Relaxed crystal structures

LiGdP4O12 (C2/c), relaxed in r2SCAN:
{"group": "C2/c", "cell": {"a": 16.359, "b": 7.04, "c": 9.668, "beta": 126.28}, "sites": [["Li", "4e", 0, 0.2048, 0.25], ["Gd", "4e", 0, 0.7018, 0.25], ["P", "8f", 0.1377, 0.0549, 0.614], ["P", "8f", 0.1471, 0.3464, 0.1973], ["O", "8f", 0.0649, 0.0049, 0.4277], ["O", "8f", 0.0716, 0.41, 0.2269], ["O", "8f", 0.1136, 0.2187, 0.6815], ["O", "8f", 0.1289, 0.3846, 0.03], ["O", "8f", 0.1579, 0.1219, 0.233], ["O", "8f", 0.2445, 0.082, 0.6456]]}

LiGdMo2O8 (I-4), relaxed in r2SCAN:
{"group": "I-4", "cell": {"a": 5.174, "c": 11.153}, "sites": [["Mo", "2a", 0, 0, 0], ["Mo", "2c", 0, 0.5, 0.25], ["Li", "2b", 0, 0, 0.5], ["Gd", "2d", 0, 0.5, 0.75], ["O", "8g", 0.2419, 0.1531, 0.088], ["O", "8g", 0.754, 0.3441, 0.1653]]}

KGdW2O8 (C2/c), relaxed in r2SCAN:
{"group": "C2/c", "cell": {"a": 10.718, "b": 10.46, "c": 7.593, "beta": 130.83}, "sites": [["K", "4e", 0, 0.2009, 0.25], ["Gd", "4e", 0, 0.7725, 0.25], ["W", "8f", 0.1954, 0.4993, 0.2361], ["O", "8f", 0.0241, 0.3928, 0.9729], ["O", "8f", 0.1274, 0.0796, 0.6875], ["O", "8f", 0.1904, 0.4256, 0.4428], ["O", "8f", 0.2277, 0.1568, 0.1293]]}

KLiGd2Mo4O16 (C2/c), relaxed in r2SCAN:
{"group": "C2/c", "cell": {"a": 5.247, "b": 12.691, "c": 19.383, "beta": 93.01}, "sites": [["K", "4e", 0, 0.0328, 0.25], ["Li", "4e", 0, 0.3137, 0.25], ["Gd", "8f", 0.0011, 0.1469, 0.4669], ["Mo", "8f", 0.0094, 0.2551, 0.6495], ["Mo", "8f", 0.0152, 0.4387, 0.0929], ["O", "8f", 0.1121, 0.4086, 0.3289], ["O", "8f", 0.132, 0.1377, 0.8268], ["O", "8f", 0.1574, 0.3327, 0.0433], ["O", "8f", 0.1737, 0.2382, 0.5685], ["O", "8f", 0.2302, 0.2934, 0.7148], ["O", "8f", 0.225, 0.4536, 0.6029], ["O", "8f", 0.2427, 0.0191, 0.5381], ["O", "8f", 0.2441, 0.3473, 0.8666]]}
